Relaxed structures: R-3m Bi2Se3(0001) on I-42d AgInSe2(110)

7 cells of Bi2Se3(0001) on 2 of AgInSe2(110), with [10-10] along [1-11]; the film is strained by +2.7% and −4.7% in the plane and +1.4% along its normal. The learned potential PET-MAD placed the film on the substrate, for up to three pairs of terminations. DFT then relaxed up to 6 Å on each side of the interface, with the rest of the substrate held and the rest of the film rigid, and the same atoms of each slab alone.

The interface (22 Ag, 42 Bi, 22 In and 107 Se atoms), relaxed in r2SCAN+rVV10:
193
Lattice="7.312 0 0 2.9604 13.9615 0 0 0 67.2" pbc="T T F"
Se 2.698 6.185 7.568
Se 7.834 13.165 7.568
Se 7.332 2.693 8.117
Se 5.156 9.674 8.117
In 6.842 0.235 8.698
Ag 2.326 3.939 8.742
In 4.666 7.216 8.698
Ag 7.462 10.92 8.742
Ag 1.826 6.789 9.946
Ag 6.963 13.77 9.946
In 6.206 3.61 10.249
Se 6.456 6.192 10.241
In 4.03 10.591 10.249
Se 4.28 13.173 10.241
Se 3.831 2.529 10.323
Se 8.967 9.51 10.323
Ag 7.294 0.004 12.396
Se 7.407 2.654 12.371
In 2.56 3.462 12.393
Se 2.64 6.073 12.386
Ag 5.119 6.985 12.396
Se 5.231 9.635 12.371
In 7.696 10.443 12.393
Se 7.776 13.054 12.386
Se 3.74 2.599 14.534
Se 8.877 9.58 14.534
In 3.656 0 14.557
Ag 6.224 3.49 14.557
Se 6.336 6.127 14.58
In 1.48 6.981 14.557
Ag 4.048 10.471 14.557
Se 4.16 13.107 14.58
In 0 0 16.723
Se 7.396 2.599 16.746
Ag 2.568 3.49 16.723
Se 2.68 6.127 16.7
In 5.136 6.981 16.723
Se 5.221 9.58 16.746
Ag 7.704 10.471 16.723
Se 7.816 13.107 16.7
Ag 3.656 0 18.89
Se 3.768 2.636 18.913
In 6.224 3.49 18.89
Se 6.309 6.09 18.867
Ag 1.48 6.981 18.89
Se 8.904 9.617 18.913
In 4.048 10.471 18.89
Se 4.133 13.07 18.867
Se 7.424 2.636 21.034
Se 5.248 9.617 21.034
Ag 0 0 21.057
In 2.568 3.49 21.057
Se 2.653 6.09 21.08
Ag 5.136 6.981 21.057
In 7.704 10.471 21.057
Se 7.789 13.07 21.08
In 3.656 0 23.223
Se 3.74 2.599 23.2
Ag 6.224 3.49 23.223
Se 6.336 6.127 23.246
In 1.48 6.981 23.223
Se 8.877 9.58 23.2
Ag 4.048 10.471 23.223
Se 4.16 13.107 23.246
In 0.03 0.024 25.385
Se 7.37 2.617 25.41
Ag 2.548 3.526 25.375
Se 2.704 6.165 25.387
In 5.169 7.021 25.378
Se 5.227 9.615 25.405
Ag 7.74 10.457 25.43
Se 7.845 13.107 25.366
Se 6.446 6.08 27.438
Se 3.699 2.481 27.526
In 6.092 3.496 27.516
In 3.992 10.489 27.537
Se 4.232 13.085 27.484
Se 8.919 9.443 27.568
Ag 1.776 6.711 27.837
Ag 6.901 13.716 27.761
Ag 6.846 0.178 29.11
In 2.222 3.841 29.134
Ag 4.757 7.148 29.096
In 7.428 10.835 29.129
Se 7.273 2.733 29.681
Se 5.191 9.69 29.68
Se 7.707 13.101 30.126
Se 2.703 6.067 30.153
Se 4.951 0.834 32.929
Se 1.22 2.776 32.932
Se 4.748 4.759 32.915
Se 8.216 6.771 32.946
Se 4.495 8.71 32.944
Se 8.092 10.707 32.889
Se 4.336 12.756 32.855
Bi 5.657 10.787 34.446
Bi 9.256 12.786 34.439
Bi 2.537 0.808 34.486
Bi 6.091 2.837 34.504
Bi 2.34 4.816 34.479
Bi 5.865 6.796 34.523
Bi 2.09 8.785 34.513
Se 7.459 0.852 36.42
Se 3.703 2.867 36.416
Se 7.034 8.866 36.438
Se 3.304 10.855 36.415
Se 6.868 12.827 36.418
Se 7.273 4.862 36.462
Se 3.479 6.856 36.474
Bi 5.08 0.939 38.387
Bi 1.324 2.934 38.387
Bi 4.881 4.928 38.387
Bi 8.438 6.923 38.387
Bi 4.682 8.918 38.387
Bi 8.239 10.912 38.387
Bi 4.483 12.906 38.387
Se 2.672 0.971 39.967
Se 6.228 2.965 39.967
Se 2.473 4.96 39.967
Se 6.029 6.954 39.967
Se 2.274 8.948 39.967
Se 5.831 10.943 39.967
Se 9.387 12.938 39.967
Se 7.443 0.874 42.764
Se 3.688 2.869 42.764
Se 7.245 4.863 42.764
Se 3.489 6.858 42.764
Se 7.046 8.852 42.764
Se 3.291 10.847 42.764
Se 6.847 12.841 42.764
Bi 5.035 0.906 44.343
Bi 1.28 2.9 44.343
Bi 4.836 4.895 44.343
Bi 8.393 6.889 44.343
Bi 4.638 8.884 44.343
Bi 8.194 10.878 44.343
Bi 4.439 12.873 44.343
Se 2.621 0.924 46.3
Se 6.178 2.919 46.3
Se 2.422 4.913 46.3
Se 5.979 6.908 46.3
Se 2.224 8.902 46.3
Se 5.78 10.897 46.3
Se 9.337 12.891 46.3
Bi 0.205 0.939 48.26
Bi 3.762 2.934 48.26
Bi 7.318 4.928 48.26
Bi 3.563 6.923 48.26
Bi 7.119 8.918 48.26
Bi 3.364 10.912 48.26
Bi 6.921 12.906 48.26
Se 5.109 0.971 49.839
Se 1.354 2.965 49.839
Se 4.91 4.96 49.839
Se 8.467 6.954 49.839
Se 4.712 8.948 49.839
Se 8.268 10.943 49.839
Se 4.513 12.938 49.839
Se 2.569 0.874 52.636
Se 6.125 2.869 52.636
Se 2.37 4.863 52.636
Se 5.927 6.858 52.636
Se 2.171 8.852 52.636
Se 5.728 10.847 52.636
Se 9.284 12.841 52.636
Bi 7.472 0.906 54.215
Bi 3.717 2.9 54.215
Bi 7.274 4.895 54.215
Bi 3.518 6.889 54.215
Bi 7.075 8.884 54.215
Bi 3.32 10.878 54.215
Bi 6.876 12.873 54.215
Se 5.092 0.961 56.145
Se 1.337 2.955 56.145
Se 4.894 4.95 56.145
Se 8.45 6.944 56.145
Se 4.695 8.939 56.145
Se 8.252 10.933 56.145
Se 4.496 12.928 56.145
Bi 2.715 1.01 58.098
Bi 6.272 3.005 58.098
Bi 2.517 4.999 58.098
Bi 6.073 6.994 58.098
Bi 2.318 8.988 58.098
Bi 5.875 10.983 58.098
Bi 9.431 12.977 58.098
Se 0.311 1.049 59.659
Se 3.867 3.043 59.659
Se 7.424 5.038 59.659
Se 3.669 7.032 59.659
Se 7.225 9.027 59.659
Se 3.47 11.021 59.659
Se 7.027 13.016 59.659

The strained slab of R-3m Bi2Se3(0001) alone (42 Bi and 63 Se atoms), relaxed in r2SCAN+rVV10:
105
Lattice="7.312 0 0 2.9604 13.9615 0 0 0 40.32" pbc="T T F"
Se 4.924 0.783 6.801
Se 1.168 2.778 6.802
Se 4.724 4.77 6.8
Se 8.281 6.766 6.8
Se 4.524 8.761 6.801
Se 8.082 10.755 6.801
Se 4.326 12.749 6.8
Bi 2.518 0.82 8.359
Bi 6.074 2.815 8.361
Bi 2.319 4.808 8.356
Bi 5.876 6.804 8.36
Bi 2.121 8.798 8.36
Bi 5.677 10.793 8.36
Bi 9.235 12.787 8.359
Se 7.453 0.869 10.314
Se 3.697 2.864 10.313
Se 7.254 4.86 10.313
Se 3.499 6.854 10.314
Se 7.054 8.848 10.314
Se 3.3 10.842 10.313
Se 6.857 12.836 10.313
Bi 5.078 0.931 12.249
Bi 1.323 2.925 12.249
Bi 4.879 4.92 12.249
Bi 8.436 6.914 12.249
Bi 4.681 8.909 12.249
Bi 8.237 10.903 12.249
Bi 4.482 12.898 12.249
Se 2.67 0.962 13.828
Se 6.227 2.956 13.828
Se 2.471 4.951 13.828
Se 6.028 6.945 13.828
Se 2.273 8.94 13.828
Se 5.829 10.934 13.828
Se 9.386 12.929 13.828
Se 7.442 0.866 16.625
Se 3.686 2.86 16.625
Se 7.243 4.854 16.625
Se 3.488 6.849 16.625
Se 7.044 8.843 16.625
Se 3.289 10.838 16.625
Se 6.846 12.832 16.625
Bi 5.034 0.897 18.204
Bi 1.278 2.892 18.204
Bi 4.835 4.886 18.204
Bi 8.392 6.88 18.204
Bi 4.636 8.875 18.204
Bi 8.193 10.87 18.204
Bi 4.438 12.864 18.204
Se 2.62 0.915 20.162
Se 6.176 2.91 20.162
Se 2.421 4.904 20.162
Se 5.977 6.899 20.162
Se 2.222 8.893 20.162
Se 5.779 10.888 20.162
Se 9.335 12.882 20.162
Bi 0.203 0.931 22.121
Bi 3.76 2.925 22.121
Bi 7.317 4.92 22.121
Bi 3.561 6.914 22.121
Bi 7.118 8.909 22.121
Bi 3.363 10.903 22.121
Bi 6.919 12.898 22.121
Se 5.107 0.962 23.701
Se 1.352 2.956 23.701
Se 4.909 4.951 23.701
Se 8.465 6.945 23.701
Se 4.71 8.94 23.701
Se 8.267 10.934 23.701
Se 4.511 12.929 23.701
Se 2.567 0.866 26.498
Se 6.124 2.86 26.498
Se 2.369 4.854 26.498
Se 5.925 6.849 26.498
Se 2.17 8.843 26.498
Se 5.726 10.838 26.498
Se 9.283 12.832 26.498
Bi 7.471 0.897 28.077
Bi 3.716 2.892 28.077
Bi 7.272 4.886 28.077
Bi 3.517 6.88 28.077
Bi 7.074 8.875 28.077
Bi 3.318 10.87 28.077
Bi 6.875 12.864 28.077
Se 5.091 0.952 30.007
Se 1.336 2.946 30.007
Se 4.892 4.941 30.007
Se 8.449 6.935 30.007
Se 4.693 8.93 30.007
Se 8.25 10.924 30.007
Se 4.495 12.919 30.007
Bi 2.714 1.002 31.96
Bi 6.27 2.996 31.96
Bi 2.515 4.991 31.96
Bi 6.072 6.985 31.96
Bi 2.316 8.98 31.96
Bi 5.873 10.974 31.96
Bi 9.43 12.969 31.96
Se 0.309 1.04 33.52
Se 3.866 3.035 33.52
Se 7.423 5.029 33.52
Se 3.667 7.024 33.52
Se 7.224 9.018 33.52
Se 3.469 11.013 33.52
Se 7.025 13.007 33.52
